Relaxed structures from a DFT study of interstitial H near the interface of SiO2 on Si(111)

They can include metastable forms and reference structures, such as a clean host or a free molecule. Learned potentials proposed many of the starting structures, and made any amorphous part.

A periodic cell (H13O170Si364, net moment 1 μB), relaxed in HSE06:
547
Lattice="11.5491 13.3358 0 -11.5491 13.3358 0 -0.2515 0.7446 30.4363" pbc="T T T"
Si -1.98 16.936 0.544
Si -2.013 3.609 0.56
Si 1.851 10.149 0.577
Si -3.926 13.544 0.648
Si -0.155 13.62 0.554
Si -0.107 0.277 0.701
Si 0.019 6.888 0.744
Si 3.763 6.919 0.746
Si -1.972 10.243 0.679
Si -5.948 10.331 0.697
Si 5.603 10.324 0.691
Si 7.594 13.543 0.652
Si 3.807 13.726 0.663
Si 1.97 16.803 0.739
Si 0.028 20.236 0.736
Si 3.758 20.268 0.74
Si -1.965 23.593 0.682
Si 1.85 23.61 0.739
Si 1.96 3.451 0.752
Si 1.851 12.464 0.815
Si -7.77 13.725 0.79
Si -5.864 16.925 0.836
Si 5.657 16.911 0.844
Si -3.939 6.842 0.861
Si -3.926 20.179 0.855
Si -0.089 2.503 1.444
Si -3.966 9.157 1.363
Si 7.592 9.159 1.357
Si -9.697 12.518 1.449
Si -3.883 15.797 1.4
Si -0.06 15.811 1.425
Si 7.641 15.795 1.41
Si 1.897 5.716 1.491
Si -1.945 5.79 1.49
Si -0.061 9.128 1.495
Si 3.754 9.144 1.525
Si -7.796 9.15 1.532
Si -5.867 12.525 1.5
Si -1.993 12.461 1.467
Si 5.66 12.515 1.501
Si 9.534 12.474 1.47
Si -1.929 19.123 1.478
Si 1.899 19.061 1.492
Si -0.058 22.471 1.5
Si -5.879 19.142 1.591
Si 5.655 19.137 1.591
Si -7.723 15.833 1.762
Si 3.796 15.793 1.756
H 1.832 12.495 2.504
Si -0.078 2.489 3.822
Si -1.966 5.794 3.845
Si -0.066 9.135 3.846
Si -3.932 9.154 3.761
Si 7.615 9.153 3.757
Si -9.701 12.495 3.82
Si -1.994 12.482 3.826
Si 9.542 12.478 3.828
Si -3.895 15.804 3.789
Si -0.072 15.814 3.81
Si 7.645 15.803 3.796
Si -1.959 19.128 3.836
Si -0.073 22.473 3.847
Si 1.873 5.768 3.854
Si -7.774 9.148 3.874
Si 3.767 9.144 3.872
Si -5.854 12.494 3.856
Si 5.683 12.5 3.858
Si 1.874 19.108 3.853
Si -5.861 19.152 3.921
Si 5.681 19.152 3.92
Si -7.754 15.818 4.05
Si 3.791 15.806 4.047
Si 1.847 12.477 4.174
Si -3.91 4.693 4.606
Si -2.011 8.036 4.596
Si 1.851 8.006 4.622
Si -5.836 8.054 4.639
Si 5.712 8.055 4.635
Si -7.783 11.381 4.635
Si -3.921 11.362 4.601
Si 7.616 11.361 4.601
Si -1.986 14.701 4.614
Si 9.557 14.7 4.615
Si -3.902 18.028 4.603
Si -0.054 18.019 4.644
Si 1.851 21.348 4.618
Si -2.013 21.369 4.594
Si -0.074 24.707 4.609
Si -0.059 4.69 4.652
Si 3.781 4.715 4.731
Si -0.115 11.341 4.68
Si 3.806 11.35 4.706
Si -9.722 14.696 4.664
Si -5.799 14.698 4.673
Si 1.824 14.733 4.733
Si 5.745 14.697 4.682
Si 3.777 18.044 4.727
Si -3.911 4.701 6.965
Si -0.064 4.698 6.999
Si -2.006 8.035 6.972
Si 1.854 8.021 6.975
Si 5.714 8.05 6.994
Si -5.836 8.051 6.993
Si -7.779 11.375 6.994
Si -3.918 11.358 6.968
Si -0.099 11.353 7.018
Si 3.791 11.359 7.046
Si 7.628 11.358 6.967
Si -9.716 14.693 7.019
Si -5.819 14.694 7.016
Si -1.993 14.7 6.977
Si 5.727 14.692 7.025
Si 9.553 14.7 6.976
Si -3.906 18.037 6.962
Si -0.062 18.032 6.996
Si -2.005 21.371 6.966
Si 1.854 21.36 6.97
Si -0.077 24.705 6.966
Si 3.782 4.709 7.055
Si 1.831 14.714 7.07
Si 3.779 18.043 7.055
Si 1.839 23.583 7.749
Si -0.091 0.243 7.789
Si -1.996 3.589 7.755
Si 1.851 3.585 7.792
Si -3.923 6.922 7.774
Si -0.073 6.928 7.762
Si 3.786 6.939 7.781
Si -2.014 10.245 7.8
Si 1.839 10.242 7.762
Si -5.845 10.271 7.774
Si 5.723 10.258 7.809
Si -7.767 13.597 7.786
Si -3.903 13.572 7.774
Si -0.095 13.577 7.802
Si 3.782 13.596 7.8
Si 7.645 13.571 7.775
Si -5.82 16.927 7.765
Si -1.993 16.925 7.756
Si 1.849 16.939 7.825
Si 5.725 16.927 7.769
Si -3.921 20.258 7.772
Si -0.072 20.264 7.757
Si 3.784 20.275 7.778
Si -1.994 23.593 7.763
Si -1.996 3.597 10.103
Si 1.853 3.59 10.136
Si -3.925 6.929 10.14
Si -0.062 6.931 10.121
Si 3.784 6.929 10.125
Si 1.831 10.237 10.114
Si -5.844 10.269 10.131
Si -3.916 13.574 10.124
Si 7.634 13.573 10.125
Si 11.453 13.578 10.145
Si -5.815 16.927 10.107
Si -1.995 16.932 10.104
Si 5.732 16.928 10.111
Si -3.922 20.264 10.138
Si -0.061 20.267 10.117
Si 3.783 20.266 10.123
Si -1.992 23.598 10.13
Si 1.831 23.577 10.103
Si -2.005 10.255 10.156
Si 5.717 10.26 10.156
Si -7.77 13.598 10.152
Si -0.1 13.578 10.155
Si 3.781 13.598 10.163
Si 1.852 16.938 10.161
Si -0.086 2.479 10.886
Si -1.984 5.823 10.886
Si 1.865 5.814 10.912
Si -7.781 9.155 10.877
Si -3.923 9.156 10.931
Si 3.771 9.152 10.884
Si -9.708 12.457 10.883
Si -5.84 12.483 10.935
Si 1.84 12.456 10.887
Si 5.713 12.481 10.942
Si -7.745 15.847 10.89
Si -3.899 15.797 10.887
Si -0.087 15.816 10.895
Si 3.804 15.849 10.898
Si 7.649 15.797 10.887
Si -5.852 19.138 10.911
Si 5.694 19.139 10.913
Si -1.982 19.159 10.885
Si 1.865 19.16 10.925
Si -3.904 22.491 10.929
Si -0.085 22.475 10.942
Si -0.087 9.136 10.951
Si -2.022 12.473 10.969
Si 9.531 12.473 10.962
Si -0.082 2.484 13.226
Si -1.967 5.83 13.232
Si 3.762 9.15 13.22
Si -9.719 12.442 13.226
Si 1.829 12.442 13.23
Si -3.887 15.794 13.233
Si -0.083 15.82 13.234
Si 7.662 15.795 13.232
Si -7.731 15.876 13.235
Si 3.818 15.877 13.241
Si -1.966 19.165 13.231
Si 3.76 22.489 13.216
Si 1.877 5.814 13.272
Si -0.101 9.129 13.325
Si -3.917 9.163 13.287
Si -5.845 12.486 13.3
Si -2.049 12.484 13.339
Si 5.707 12.486 13.304
Si 9.504 12.484 13.334
Si -5.861 19.129 13.269
Si 5.686 19.129 13.271
Si 1.876 19.156 13.282
Si -3.905 22.498 13.285
Si -0.1 22.466 13.32
Si -9.661 14.705 13.835
Si 1.887 14.705 13.839
Si -3.885 4.693 13.929
Si -5.859 8.041 13.948
Si 5.697 8.042 13.943
Si -3.884 18.029 13.929
Si -0.053 4.701 14.02
Si -7.782 11.357 14.022
Si 3.768 11.357 14.021
Si -5.831 14.738 14.022
Si 5.719 14.739 14.025
Si -0.053 18.038 14.023
Si -2.038 8.011 14.131
Si 1.867 8.032 14.051
Si -0.12 11.37 14.067
Si -1.976 14.721 14.117
Si 9.575 14.721 14.111
Si -2.032 21.344 14.133
Si 1.866 21.374 14.054
Si -0.118 24.706 14.065
Si -3.962 11.354 14.188
Si 7.593 11.353 14.187
Si -7.779 18.063 14.181
Si 3.769 18.064 14.185
Si -9.622 14.683 16.116
Si 1.927 14.683 16.12
Si -3.861 17.995 16.241
Si 7.689 17.996 16.241
Si -5.861 8.043 16.261
Si 5.691 8.043 16.257
Si -0.021 4.712 16.366
Si 1.877 8.038 16.402
Si -7.815 11.345 16.366
Si 3.734 11.345 16.363
Si -0.18 11.366 16.423
Si -5.835 14.75 16.365
Si 5.715 14.751 16.366
Si -0.023 18.049 16.368
Si 1.877 21.376 16.406
Si -0.179 24.699 16.421
Si -2.073 7.949 16.524
Si -1.946 14.746 16.506
Si 9.604 14.746 16.501
Si -2.073 21.28 16.525
Si -4.007 11.335 16.606
Si 7.546 11.333 16.605
Si -7.781 18.074 16.625
Si 3.769 18.074 16.629
Si -7.752 13.586 17.023
Si 3.799 13.585 17.023
Si 1.815 3.451 17.146
Si -4.098 6.794 17.145
Si 1.762 10.277 17.087
Si -11.48 13.625 17.055
Si 0.069 13.627 17.06
Si 1.814 16.789 17.147
Si -4.101 20.127 17.148
Si 1.763 23.613 17.092
Si -1.935 3.682 17.229
Si -0.039 6.927 17.166
Si -3.939 13.647 17.171
Si 7.612 13.646 17.164
Si -5.752 16.982 17.152
Si -1.937 17.019 17.231
Si 5.798 16.984 17.154
Si -0.039 20.263 17.17
Si 3.852 7.058 17.302
Si -5.995 10.158 17.27
Si -2.064 10.168 17.303
Si 5.556 10.159 17.264
Si 3.851 20.394 17.307
Si -2.06 23.498 17.304
H -7.809 13.621 18.502
H 3.744 13.615 18.501
O -11.004 13.797 18.634
O 0.547 13.8 18.639
O 1.525 2.994 18.723
O -4.63 6.476 18.697
O 1.643 10.312 18.718
O 1.52 16.336 18.724
O -4.641 19.809 18.697
O 1.642 23.646 18.722
O -4.117 13.871 18.794
O 7.432 13.87 18.788
O -5.413 17.222 18.758
O 6.139 17.226 18.759
O -1.822 3.919 18.866
O 4.136 7.456 18.902
O -6.307 9.857 18.882
O 5.241 9.86 18.876
O -2.008 9.958 18.95
O -1.829 17.257 18.868
O 4.135 20.791 18.907
O -1.998 23.276 18.95
Si 0.171 6.828 19.496
Si -10.351 14.969 19.54
Si 1.203 14.973 19.542
Si 0.168 20.162 19.501
Si -4.993 18.52 19.643
Si 6.565 18.523 19.641
Si 4.537 8.742 19.844
H 1.214 5.849 19.876
Si -7.011 8.739 19.851
H 1.211 19.181 19.877
O -1.289 6.277 20.036
O -1.291 19.612 20.041
O 0.605 8.291 20.101
Si 1.613 9.569 20.141
O -3.556 11.691 20.091
O 7.992 11.675 20.06
Si 8.035 13.28 20.146
O 0.607 21.623 20.109
Si 1.613 22.903 20.146
Si -2.025 4.83 20.201
Si -3.517 13.297 20.161
O 2.555 14.444 20.249
Si -2.033 18.167 20.203
O 9.541 13.799 20.343
O -9.01 14.431 20.26
Si -2.646 10.39 20.369
O -2.012 13.822 20.357
Si -2.642 23.718 20.364
O -3.617 4.92 20.454
O 3.14 9.204 20.511
O -3.625 18.259 20.456
O 3.141 22.54 20.517
O 0.13 1.904 20.715
O 0.145 15.238 20.726
O -6.245 18.723 20.662
O 5.317 18.738 20.661
O -3.571 9.257 21.042
O -3.567 22.591 21.048
O -6.021 8.509 21.134
O 5.527 8.517 21.127
O 1.116 10.654 21.216
O 1.114 23.99 21.219
O -1.494 10.712 21.43
O -4.357 13.806 21.405
O 7.199 13.772 21.398
Si -0.902 14.238 21.443
Si 10.639 14.234 21.434
O -1.496 24.061 21.425
O -1.413 4.162 21.517
O -6.79 14.722 21.545
O 4.781 14.73 21.532
O -1.428 17.491 21.518
Si -8.386 14.799 21.695
Si 3.184 14.803 21.683
O -0.162 12.896 21.938
O -0.159 26.239 21.944
Si -4.838 9.173 22.046
Si 6.706 9.182 22.041
Si -0.119 11.286 22.018
Si -0.12 24.629 22.018
O -8.836 16.294 22.13
O 2.725 16.291 22.134
Si -6.373 18.861 22.27
Si 5.194 18.864 22.269
Si -5.523 14.22 22.395
Si 6.043 14.218 22.384
O 1.371 6.827 22.597
O -5.242 10.635 22.61
O 6.309 10.649 22.599
O 10.016 15.122 22.642
O 1.385 20.13 22.599
O -4.912 6.111 22.675
O -1.506 15.125 22.663
O -4.932 19.454 22.666
O 3.924 6.449 22.753
O -8.908 13.776 22.844
O 2.673 13.768 22.825
O 3.941 19.782 22.761
Si -1.119 3.35 22.865
Si -1.111 16.696 22.87
H 0.593 7.235 22.976
O 5.132 17.448 23.042
H 0.6 20.527 22.974
O -6.439 17.455 23.062
O 0.42 3.43 23.244
O 0.432 16.809 23.231
O -5.963 12.989 23.311
O 5.592 13.005 23.319
O 6.633 15.364 23.339
O -4.431 8.416 23.439
O -4.956 15.359 23.371
O -4.456 21.761 23.44
Si 1.984 3.389 23.517
O 0.013 10.822 23.546
Si 1.991 16.724 23.517
O 0.01 24.171 23.547
Si 2.54 6.345 23.61
Si 2.557 19.667 23.618
Si -5.508 11.572 23.893
Si 6.043 11.58 23.888
Si -4.519 6.907 24.007
Si -4.533 20.248 23.997
O -1.86 4.024 24.116
O 2.44 4.81 24.063
Si -5.563 16.628 24.133
Si 6.006 16.618 24.11
O -1.854 17.365 24.124
O 2.476 18.131 24.078
Si -9.282 14.043 24.405
Si 2.27 14.025 24.377
O -3.125 6.335 24.63
O 0.754 13.56 24.609
O 2.319 15.613 24.643
O -3.128 19.685 24.598
O -10.798 13.599 24.678
O -9.204 15.632 24.651
O -6.731 11.056 24.804
O 4.818 11.058 24.793
O -4.332 17.422 24.775
O 7.219 17.409 24.79
O 7.332 11.75 24.866
O -4.218 11.751 24.868
H -1.693 13.088 24.865
H 9.858 13.103 24.889
O 2.36 7.144 25.017
Si 0.718 10.573 24.964
O 2.3 10.859 24.954
Si -2.914 18.124 25.042
O 2.366 20.473 25.018
Si 0.718 23.915 24.962
O 2.297 24.216 24.954
Si -2.908 4.769 25.059
O -5.747 19.977 25.055
O 5.803 19.991 25.054
O 0.573 9.016 25.312
O 3.292 13.238 25.346
O 5.025 16.172 25.311
O 0.585 22.354 25.297
O -8.244 13.25 25.351
O -6.522 16.205 25.36
Si -8.005 11.667 25.585
Si 3.542 11.657 25.58
Si -0.428 13.062 25.595
Si -0.437 26.398 25.636
O 0.01 11.553 26.036
O 0.004 24.881 26.041
Si 1.461 7.928 26.104
Si 1.467 21.268 26.098
Si -4.009 11.982 26.46
Si 7.529 11.978 26.46
O -2.462 4.647 26.609
O -2.494 18.039 26.599
Si -5.813 19.616 26.637
Si 5.723 19.608 26.629
O -4.011 13.548 26.844
O 7.491 13.542 26.85
O -2.614 11.294 26.909
O 8.931 11.309 26.917
O -0.533 14.008 26.883
Si -6.451 16.598 26.926
Si 5.054 16.587 26.871
O 0.335 7.122 26.97
O 10.971 13.96 26.959
O 5.758 18.04 26.988
O -5.748 18.054 27.026
O 0.337 20.47 26.965
O -4.511 6.992 27.181
O 2.459 8.573 27.204
O 3.761 11.447 27.172
O -7.789 11.455 27.177
O -4.511 20.377 27.168
O 2.464 21.921 27.195
O 4.364 6.801 27.273
O 6.358 11.245 27.264
O -5.188 11.277 27.276
O 4.362 20.143 27.274
O 3.572 16.664 27.486
O -7.901 16.655 27.608
O -5.614 15.474 27.712
O 5.884 15.475 27.683
O -0.6 16.554 27.663
O -0.635 3.14 27.804
O -0.927 9.361 27.801
O -3.05 15.774 27.755
O 8.452 15.756 27.799
Si -2.121 17.077 27.847
O -0.924 22.712 27.797
Si -2.145 3.704 27.889
Si -4.221 14.708 27.947
O -9.982 15.13 27.927
Si -0.029 1.66 28.049
Si 3.756 8.075 28.032
O -6.662 9.236 28.013
O 4.876 9.227 28.032
Si -6.537 10.841 28.004
Si 5.01 10.83 28.003
Si 7.265 14.701 27.951
Si -0.073 15.059 27.995
Si 3.76 21.425 28.025
O -2.083 7.04 28.107
Si -0.648 7.777 28.086
Si -2.248 10.258 28.091
O 1.532 15.109 28.071
O -2.08 20.393 28.107
Si -0.643 21.128 28.082
Si -2.241 23.612 28.099
O -3.489 9.223 28.236
Si -3.581 7.614 28.304
Si -3.577 20.969 28.305
O -3.479 22.578 28.263
Si -8.854 15.976 28.707
Si 2.708 16.031 28.683
O -2.336 4.417 29.337
O -2.283 17.746 29.319
O -4.204 14.11 29.444
O 7.269 14.103 29.449
O -0.728 14.568 29.388
O -0.445 1.079 29.496
O 0.001 7.608 29.548
O 3.393 7.673 29.541
O -2.089 11.075 29.471
O -6.486 11.34 29.528
O 5.065 11.345 29.523
O 0.011 20.96 29.541
O 3.394 21.034 29.536
O -2.073 24.432 29.475
O 1.999 3.819 29.595
H 1.618 10.546 29.564
O -8.043 14.91 29.629
O 3.672 15.055 29.554
O 2.041 17.222 29.575
O -4.267 7.225 29.694
O -4.265 20.559 29.688
H 1.615 24.314 29.684
H -6.276 17.691 29.792
H 5.258 17.683 29.799
